Relaxed crystal structures

U3TiGe5 (P63/mcm), relaxed in r2SCAN:
{"group": "P6_3/mcm", "cell": {"a": 8.569, "c": 5.746}, "sites": [["U", "6g", 0.3871, 0, 0.25], ["Ti", "2b", 0, 0, 0], ["Ge", "4d", "1/3", "2/3", 0], ["Ge", "6g", 0.7406, 0, 0.25]]}

UPtGe (Pnma), relaxed in PBE:
{"group": "Pnma", "cell": {"a": 6.902, "b": 4.475, "c": 7.618}, "sites": [["U", "4c", -0.0093, 0.25, 0.7054], ["Pt", "4c", 0.2076, 0.25, 0.0816], ["Ge", "4c", 0.3053, 0.25, 0.4109]]}

UGeTe (I4/mmm), relaxed in r2SCAN:
{"group": "I4/mmm", "cell": {"a": 4.109, "c": 18.192}, "sites": [["U", "4e", 0, 0, 0.1221], ["Ge", "4c", 0, 0.5, 0], ["Te", "4e", 0, 0, 0.3122]]}

UGeAs (I4/mmm), relaxed in r2SCAN:
{"group": "I4/mmm", "cell": {"a": 4.007, "c": 16.015}, "sites": [["U", "4e", 0, 0, 0.1407], ["Ge", "4c", 0, 0.5, 0], ["As", "4e", 0, 0, 0.3232]]}

URuGe (Pnma), relaxed in r2SCAN:
{"group": "Pnma", "cell": {"a": 6.866, "b": 4.652, "c": 7.082}, "sites": [["U", "4c", -0.0153, 0.25, 0.7107], ["Ru", "4c", 0.2274, 0.25, 0.0438], ["Ge", "4c", 0.3132, 0.25, 0.4002]]}

UPtGe (R3m), relaxed in r2SCAN:
{"group": "R3m", "cell": {"a": 4.494, "c": 11.601}, "sites": [["U", "3a", 0, 0, 0], ["Pt", "3a", 0, 0, 0.2411], ["Ge", "3a", 0, 0, 0.4992]]}

UPtGe (I41md), relaxed in r2SCAN:
{"group": "I4_1md", "cell": {"a": 4.066, "c": 15.459}, "sites": [["U", "4a", 0, 0, 0], ["Pt", "4a", 0, 0, 0.5785], ["Ge", "4a", 0, 0, 0.4179]]}
